Tetragonal Na2PoI6 from first principles

Na2PoI6 was built from Rb2PoBr6 (I4/m; itself a constructed crystal) by replacing Br by I, then replacing Rb by Na.

Our DFT code relaxed the cell in PBEsol, with our DFT code's soft PAW datasets, plane waves to 600 eV, Gaussian smearing of 0.02 eV. That geometry also served for the hybrid HSE06 (VASP) and MVS (VASP).

Computing times, on virtual CPUs of a shared AMD EPYC server
Method | k-points | One run
PBEsol (our DFT code) | 4×4×4 | 48 s on 1 CPU
MVS (VASP) | 4×4×4 | not given
HSE06 (VASP) | 2×2×2 | not given
PBEsol0 (our DFT code) | 2×2×2 | 57 s on 2 CPUs
One run is the wall time to compute the 9-atom cell from scratch, at fixed geometry with those k-points, plus any analysis of its bands, orbitals and charges, which differs between methods.

Spin-orbit coupling is left out of the properties listed below, though the crystal holds I. The formation energy's elemental references include the I2 molecule. Spin-orbit coupling splits the 6p bands of Po by 2 eV or more, so the gaps, masses and densities of states of a method without it are rough. MVS is the meta-GGA “made very simple”, a forerunner of SCAN.

Band gap (eV): PBEsol gives 1.76, HSE06 gives 2.54, MVS gives 2.56
Formation energy (eV/atom): PBEsol gives −0.820
Volume per atom (Å³): PBEsol gives 39.84
Harmonic-mean electron mass (m_e): PBEsol gives 0.624, MVS gives 0.664
Mean electronic permittivity: PBEsol gives 5.99
Highest TO phonon at Γ (cm⁻¹): PBEsol gives 149

In PBEsol the gap is indirect; the valence edge is mainly I p; the conduction edge is mainly Po p and I p. Local-orbital vdW-DF in the program SIESTA has no result, as it relaxes the crystal to another structure. r2SCAN in our DFT code has no result, as it relaxes the crystal to another structure.

At 0 K, PBEsol finds it unstable, with imaginary vibration at the zone centre (down to 45i cm⁻¹).

data_Na2PoI6
_symmetry_space_group_name_H-M 'I4/m'
_symmetry_Int_Tables_number 87
_cell_length_a 7.938
_cell_length_b 7.938
_cell_length_c 11.381
_cell_angle_alpha 90
_cell_angle_beta 90
_cell_angle_gamma 90
loop_
_atom_site_label
_atom_site_fract_x
_atom_site_fract_y
_atom_site_fract_z
I1 0 0 0.2604
I2 0.1812 0.3312 0
Na1 0 0.5 0.25
Po1 0 0 0